Relaxed structures from a DFT study of these cases:
- Mg on Ga's site with added H near the interface of amorphous Al2O3 on amorphous InGa3Zn2O8
- Mg on Ga's site near the interface of amorphous Al2O3 on amorphous InGa3Zn2O8

They can include metastable forms and reference structures, such as a clean host or a free molecule. Learned potentials proposed many of the starting structures, and made any amorphous part.

A periodic cell (Al52Ga29HIn10MgO158Zn20), relaxed in r2SCAN:
271
Lattice="11 0 0 0 11 0 0 0 25.3497" pbc="T T T"
Ga 8.364 3.901 0.226
O 7.877 9.375 0.23
O 0.284 9.906 0.288
In 2.507 3.9 0.429
Zn 7.573 0.324 0.7
Zn 3.599 0.684 0.666
O 5.638 7.198 0.769
Ga 5.543 5.22 0.932
Ga 9.592 9.082 0.933
Ga 3.425 7.336 0.981
O 3.689 5.47 1.137
O 5.793 3.17 1.194
O 8.956 5.456 1.156
In 10.983 6.188 1.24
O 1.511 7.724 1.182
O 8.965 2.815 1.616
O 2.988 2.29 1.669
Zn 10.909 2.872 1.688
O 3.287 10.119 1.723
O 0.371 0.995 1.754
Zn 1.447 9.685 1.904
O 6.282 0.322 2.16
O 9.002 10.548 2.151
O 0.793 4.459 2.306
O 9.879 7.79 2.334
Ga 6.04 2.064 2.599
O 3.93 7.828 2.74
O 6.031 5.474 2.761
Zn 8.321 6.388 2.777
Ga 10.326 0.37 3.148
O 7.278 7.986 3.093
Ga 5.633 7.266 3.217
Zn 8.647 3.666 3.276
Ga 2.82 1.997 3.448
Ga 3.861 9.87 3.436
In 7.312 9.999 3.462
O 0.391 9.82 3.616
O 4.653 2.517 3.841
O 0.97 6.72 3.849
O 7.281 2.392 3.938
Zn 4.792 4.56 3.873
Ga 10.718 8.056 3.975
O 2.856 0.334 4.136
Ga 1.279 4.815 4.054
O 10.028 1.811 4.296
O 8.726 5.217 4.311
Zn 2.826 7.12 4.283
O 5.437 9.789 4.38
O 1.751 2.941 4.563
O 3.122 5.195 4.625
O 2.979 8.896 5.006
O 8.624 10.632 4.995
O 5.176 7.2 5.068
Zn 1.624 10.302 5.149
Ga 8.342 1.493 5.217
Ga 5.511 2.449 5.531
O 5.928 4.248 5.577
O 10.056 7.973 5.659
Zn 10.687 2.958 5.849
O 0.553 4.72 5.805
Ga 4.661 8.814 5.91
O 6.686 1.184 6.153
In 7.833 4.988 6.238
Zn 4.844 5.857 6.347
O 8.778 2.846 6.493
In 2.46 3.84 6.489
O 4.06 2.394 6.694
Zn 10.807 6.326 6.654
In 9.144 9.518 6.746
O 0.652 10.22 6.764
O 4.585 10.432 6.93
O 7.107 9.147 7.335
Ga 6.356 10.803 7.328
O 0.927 2.494 7.428
O 9.262 5.662 7.508
O 1.402 7.033 7.543
O 6.363 6.02 7.567
Zn 1.435 0.652 7.724
O 3.688 5.047 7.67
O 4.247 8.038 7.697
Ga 0.913 8.712 7.905
O 8.887 0.239 8.087
Ga 4.441 1.869 8.405
In 8.031 2.187 8.474
O 10.15 8.814 8.518
Ga 3.853 9.753 8.532
O 6.101 1.065 8.719
Zn 2.985 6.648 8.734
O 3.115 0.681 8.788
In 6.152 7.755 8.835
Ga 5.434 4.795 8.853
O 7.111 3.97 8.985
O 2.1 9.409 9.1
Ga 0.34 2.745 9.21
Zn 8.774 5.151 9.29
O 4.486 3.234 9.619
O 9.621 3.204 9.559
O 0.261 0.856 9.685
O 1.615 3.919 9.807
O 4.849 6.258 9.82
O 5.248 9.616 9.822
Ga 9.587 10.929 9.816
O 7.839 7.214 9.937
Ga 9.551 7.864 9.981
Zn 1.985 0.039 10.32
O 10.181 6.205 10.366
Zn 6.255 0.232 10.584
O 8.179 0.99 10.566
O 2.212 6.924 10.698
Ga 3.08 3.275 10.802
H 3.991 9.54 10.943
O 9.793 9.468 11.01
In 0.848 5.364 11.23
O 2.415 1.655 11.465
O 3.168 9.789 11.47
In 9.134 2.61 11.678
Mg 4.32 6.364 11.709
Zn 7.742 6.336 11.777
O 3.368 4.568 12.04
Ga 2.209 8.235 12.016
O 5.281 1.075 12.063
O 0.016 3.495 12.079
O 8.19 4.482 12.119
O 6.044 7.059 12.324
Zn 3.649 0.335 12.684
Ga 0.996 1.571 12.737
O 10.238 1.03 12.791
Ga 9.836 9.129 12.879
O 8.51 7.858 12.997
O 0.628 8.365 13.029
O 3.446 7.496 13.103
O 0.664 5.659 13.32
Ga 6.175 1.913 13.405
O 1.916 0.048 13.471
Ga 6.703 8.28 13.501
O 8.015 2.142 13.612
O 5.97 3.722 13.661
Zn 4.075 4.18 13.736
Al 7.826 4.122 13.816
O 6.564 10.082 13.763
Al 0.167 4.068 13.864
O 1.365 2.758 14.036
Al 0.726 7.078 14.31
O 9.72 10.047 14.471
Ga 9.434 0.954 14.585
O 9.532 4.035 14.58
O 7.5 5.629 14.782
Al 3.737 7.535 14.865
O 4.194 5.719 15.035
O 5.497 1.388 15.101
O 5.778 7.639 15.099
O 3.387 9.359 15.121
Al 2.003 10.489 15.129
O 10.348 7.307 15.346
Al 6.471 10.873 15.304
O 2.084 6.84 15.354
O 3.297 3.446 15.515
Al 5.878 5.814 15.608
Al 8.781 6.524 15.712
Al 1.512 2.52 15.81
O 0.835 4.303 15.845
O 8.058 0.412 15.904
O 10.553 1.919 15.879
Al 2.547 5.149 15.864
O 2.326 0.958 16.04
Al 9.973 9.014 15.974
O 8.291 8.24 16.104
O 0.706 9.674 16.051
Al 4.808 2.73 16.161
Al 9.851 3.592 16.37
O 5.851 4.146 16.471
O 5.768 9.838 16.52
Al 6.614 8.238 16.725
Al 4.101 9.403 16.753
O 9.042 5.214 16.921
O 8.155 2.904 16.955
O 4.094 7.683 17.015
O 6.728 6.39 17.174
Al 7.369 4.456 17.353
Al 8.038 1.243 17.471
O 2.647 5.309 17.614
O 4.386 1.971 17.659
O 2.961 10.228 17.691
O 1.626 2.591 17.762
Al 1.21 9.65 17.778
Al 2.763 1.054 17.915
Al 2.927 6.991 18.139
O 10.261 9.146 18.105
O 10.408 3.501 18.188
O 1.475 7.984 18.243
O 6.615 0.649 18.331
Al 1.275 4.355 18.356
O 9.438 0.845 18.482
Al 0.003 1.831 18.526
O 6.918 8.566 18.457
O 0.974 0.242 18.581
O 0.21 5.757 18.6
Al 9.546 5.087 18.945
Al 7.33 6.865 18.92
Al 10.832 7.465 18.956
O 7.596 4.804 19.079
O 9.077 6.895 19.081
Al 5.217 1.592 19.211
Al 9.536 10.275 19.343
Al 6.462 10.095 19.369
O 3.477 0.979 19.677
O 4.814 9.382 19.659
O 3.542 6.818 19.768
O 6.047 2.942 20.13
O 1.976 4.259 20.073
O 6.048 6.468 20.087
O 0.554 1.927 20.243
O 8.04 10.092 20.226
Al 1.072 0.179 20.472
Al 6.238 4.729 20.519
O 5.797 0.492 20.623
Al 4.99 7.854 20.631
O 2.192 9.768 20.594
O 9.867 4.724 20.671
O 0.264 7.529 20.68
Al 3.869 10.508 20.671
Al 3.027 5.516 20.818
O 10.523 10.352 20.771
Al 1.393 3.047 21.25
O 4.457 4.633 21.399
Al 6.654 1.845 21.477
Al 0.121 5.853 21.527
Al 1.814 8.17 21.529
O 6.327 8.589 21.638
O 1.877 6.266 21.922
O 3.676 8.196 21.886
Al 7.692 9.576 21.89
O 8.337 2.357 21.97
O 7.273 4.898 22.03
Al 8.961 4.227 22.143
O 1.094 0.431 22.27
O 2.774 2.467 22.258
O 0.487 3.99 22.395
O 4.003 10.938 22.484
Al 10.713 10.195 22.587
Al 4.214 3.418 22.668
O 9.185 9.068 22.716
O 5.707 2.481 22.844
O 9.863 6.049 22.769
O 7.192 0.104 22.853
Al 2.571 0.838 23.041
O 0.906 8.851 23.037
Al 6.658 5.779 23.447
Al 8.527 1.362 23.455
O 5.081 6.397 23.484
Al 4.296 7.922 23.483
Al 5.465 10.803 23.524
Al 9.324 7.488 23.551
O 10.03 0.484 23.878
O 9.32 3.782 23.943
Al 0.085 3.982 24.072
O 7.658 7.122 24.052
O 5.458 9.15 24.166
O 4.104 3.5 24.431
O 2.96 8.032 24.632
O 2.154 0.565 24.695
Al 5.761 2.598 24.761
O 6.7 4.583 24.824
Al 1.13 8.404 24.777
O 5.172 0.872 24.893
O 7.59 1.92 24.863
O 0.975 5.181 24.992
O 10.343 7.713 24.991
O 0.552 2.609 25.087
Al 6.657 8.202 25.082
Al 0.448 0.762 25.232

A periodic cell (Al52Ga29HIn10MgO158Zn20), relaxed in HSE06:
271
Lattice="11 0 0 0 11 0 0 0 25.3497" pbc="T T T"
Ga 8.365 3.935 0.223
O 7.867 9.357 0.215
O 0.269 9.896 0.271
In 2.522 3.896 0.406
Zn 7.541 0.298 0.692
Zn 3.581 0.682 0.662
O 5.614 7.192 0.708
Ga 5.537 5.237 0.934
Ga 9.579 9.073 0.926
Ga 3.429 7.332 0.97
O 3.683 5.466 1.109
O 8.945 5.486 1.147
O 5.787 3.175 1.193
In 10.974 6.183 1.229
O 1.505 7.712 1.165
O 8.973 2.855 1.6
O 0.334 0.986 1.732
O 2.964 2.301 1.667
Zn 10.921 2.873 1.66
O 3.271 10.125 1.733
Zn 1.431 9.689 1.882
O 8.976 10.53 2.14
O 6.281 0.335 2.178
O 0.744 4.475 2.33
O 9.877 7.787 2.327
Ga 6.046 2.078 2.602
O 3.927 7.823 2.73
O 5.994 5.506 2.765
Zn 8.305 6.404 2.776
Ga 10.286 0.372 3.131
O 7.249 7.996 3.096
Zn 8.668 3.66 3.284
Ga 5.611 7.285 3.279
Ga 2.825 2.01 3.45
Ga 3.84 9.877 3.442
In 7.287 10.002 3.472
O 0.369 9.829 3.587
O 4.656 2.518 3.846
O 7.283 2.41 3.932
Zn 4.792 4.555 3.889
O 0.966 6.726 3.878
Ga 10.719 8.065 3.961
O 2.851 0.35 4.131
Ga 1.27 4.818 4.064
O 10.007 1.821 4.281
O 8.696 5.226 4.313
Zn 2.827 7.123 4.283
O 5.412 9.76 4.372
O 1.754 2.948 4.563
O 3.112 5.19 4.635
O 2.949 8.913 4.997
O 8.63 10.655 4.954
O 5.112 7.21 5.101
Zn 1.589 10.324 5.116
Ga 8.313 1.5 5.215
Ga 5.49 2.433 5.551
O 5.925 4.233 5.59
O 10.052 7.996 5.641
Zn 10.712 2.902 5.849
O 0.535 4.693 5.809
Ga 4.607 8.846 5.936
O 6.66 1.149 6.133
In 7.829 4.973 6.224
Zn 4.836 5.838 6.367
O 8.768 2.84 6.502
In 2.45 3.845 6.496
Zn 10.777 6.319 6.607
O 4.049 2.418 6.715
In 9.139 9.557 6.707
O 0.578 10.26 6.709
O 4.554 10.436 6.969
O 7.114 9.157 7.213
O 0.956 2.459 7.434
Ga 6.32 10.796 7.386
O 9.225 5.701 7.508
O 1.353 7.023 7.531
O 6.37 5.995 7.57
O 3.663 5.059 7.687
O 4.233 8.043 7.718
Zn 1.488 0.586 7.762
Ga 0.875 8.718 7.8
O 8.848 0.23 8.112
Ga 4.433 1.909 8.431
In 8.029 2.196 8.479
O 10.124 8.791 8.471
Ga 3.877 9.767 8.637
O 6.116 1.152 8.7
Zn 2.959 6.675 8.7
In 6.186 7.783 8.704
O 3.145 0.715 8.861
Ga 5.446 4.821 8.91
O 2.061 9.494 8.912
O 7.119 3.981 9.03
Ga 0.358 2.729 9.2
Zn 8.808 5.072 9.25
O 9.638 3.198 9.547
O 4.462 3.282 9.637
O 5.491 9.678 9.603
O 0.246 0.864 9.683
O 1.573 3.943 9.837
O 4.897 6.309 9.843
Ga 9.579 10.963 9.824
Ga 9.478 7.927 9.933
O 7.734 7.411 10.065
Zn 1.922 0.017 10.344
O 10.001 6.248 10.505
Zn 6.266 0.242 10.56
O 8.201 1.025 10.585
O 2.174 6.9 10.709
Ga 3.046 3.291 10.82
O 9.797 9.492 11.005
In 0.779 5.394 11.233
O 2.982 9.796 11.345
H 6.338 7.617 11.398
O 2.394 1.692 11.493
In 9.15 2.596 11.705
Mg 4.177 6.371 11.652
Zn 8.163 6.314 11.825
Ga 2.212 8.303 11.986
O 5.31 1.016 12.077
O 10.958 3.567 12.081
O 3.388 4.57 12.056
O 8.163 4.446 12.166
O 6.066 7.236 12.246
Zn 3.661 0.152 12.532
O 10.283 1.058 12.833
Ga 1.066 1.521 12.814
Ga 9.893 9.151 12.871
O 8.539 7.868 13.017
O 0.617 8.342 13.032
O 3.439 7.506 13.086
O 0.63 5.664 13.334
Ga 6.173 1.857 13.425
O 1.969 0.051 13.537
O 8.019 2.112 13.633
Ga 6.803 8.332 13.614
O 5.973 3.67 13.704
Zn 4.09 4.166 13.745
Al 0.132 4.067 13.846
O 6.625 10.113 13.825
Al 7.81 4.074 13.859
O 1.339 2.789 14.057
Al 0.723 7.077 14.319
O 9.718 10.043 14.468
Ga 9.447 0.957 14.607
O 9.524 4.022 14.61
O 7.5 5.625 14.78
Al 3.723 7.524 14.844
O 4.211 5.723 15.034
O 5.523 1.381 15.146
O 5.807 7.623 15.071
O 3.402 9.331 15.145
Al 2.042 10.489 15.176
O 2.089 6.82 15.348
O 10.343 7.3 15.363
Al 6.498 10.885 15.372
O 3.307 3.449 15.522
Al 5.884 5.803 15.632
Al 8.778 6.512 15.743
Al 1.502 2.527 15.831
O 8.092 0.403 15.947
O 10.561 1.918 15.901
O 0.839 4.3 15.908
Al 2.552 5.14 15.878
Al 9.982 9.011 15.969
O 2.329 0.975 16.067
O 8.286 8.239 16.092
O 0.711 9.671 16.056
Al 4.814 2.728 16.176
Al 9.867 3.585 16.393
O 5.86 4.146 16.491
O 5.777 9.809 16.537
Al 6.621 8.223 16.753
Al 4.112 9.373 16.774
O 9.042 5.201 16.935
O 8.162 2.895 16.98
O 4.125 7.655 17.028
O 6.747 6.389 17.174
Al 7.379 4.441 17.371
Al 8.054 1.24 17.506
O 2.659 5.307 17.623
O 4.394 1.972 17.675
O 2.955 10.22 17.67
O 1.63 2.586 17.785
Al 1.209 9.643 17.784
Al 2.769 1.051 17.924
Al 2.938 6.984 18.146
O 10.271 9.137 18.108
O 10.412 3.496 18.207
O 1.486 7.977 18.243
O 6.623 0.632 18.34
Al 1.272 4.354 18.342
O 9.457 0.846 18.501
Al 0.018 1.829 18.539
O 6.925 8.544 18.479
O 0.98 0.233 18.59
O 0.211 5.754 18.593
Al 7.338 6.845 18.942
Al 9.556 5.084 18.955
Al 10.841 7.457 18.958
O 7.596 4.808 19.089
O 9.085 6.886 19.082
Al 5.227 1.571 19.218
Al 9.556 10.274 19.345
Al 6.467 10.073 19.401
O 4.803 9.376 19.637
O 3.489 0.958 19.675
O 3.55 6.811 19.774
O 6.057 2.926 20.135
O 1.966 4.266 20.073
O 6.047 6.453 20.098
O 8.061 10.102 20.22
O 0.567 1.917 20.253
Al 1.075 0.17 20.478
Al 6.231 4.713 20.53
O 5.807 0.479 20.627
Al 4.992 7.851 20.622
O 2.188 9.759 20.592
O 9.87 4.719 20.676
O 0.273 7.513 20.677
Al 3.864 10.486 20.671
Al 3.029 5.51 20.82
O 10.533 10.339 20.774
Al 1.395 3.051 21.247
O 4.452 4.608 21.391
Al 6.664 1.832 21.482
Al 0.131 5.842 21.53
Al 1.814 8.164 21.528
O 6.337 8.625 21.576
O 1.886 6.265 21.923
O 3.679 8.213 21.874
Al 7.702 9.589 21.881
O 8.339 2.359 21.976
O 7.271 4.888 22.033
Al 8.961 4.231 22.147
O 1.093 0.416 22.272
O 2.767 2.459 22.257
O 0.495 3.995 22.393
O 3.999 10.942 22.476
Al 10.714 10.188 22.588
Al 4.217 3.393 22.659
O 9.185 9.066 22.71
O 7.196 0.11 22.843
O 5.707 2.459 22.843
O 9.866 6.045 22.763
Al 2.565 0.831 23.038
O 0.9 8.839 23.032
Al 6.651 5.776 23.44
O 5.084 6.41 23.424
Al 8.525 1.368 23.459
Al 9.325 7.485 23.54
Al 4.29 7.927 23.473
Al 5.463 10.817 23.507
O 10.025 0.482 23.867
O 9.319 3.783 23.942
O 7.655 7.121 24.022
Al 0.085 3.97 24.066
O 5.464 9.155 24.127
O 4.108 3.486 24.417
O 2.96 8.034 24.626
O 2.144 0.556 24.688
Al 5.763 2.588 24.765
O 6.694 4.593 24.827
Al 1.123 8.397 24.772
O 5.166 0.863 24.892
O 7.581 1.907 24.863
O 0.97 5.151 25.006
O 10.338 7.706 24.981
Al 6.649 8.197 25.048
O 0.554 2.595 25.067
Al 0.435 0.753 25.217
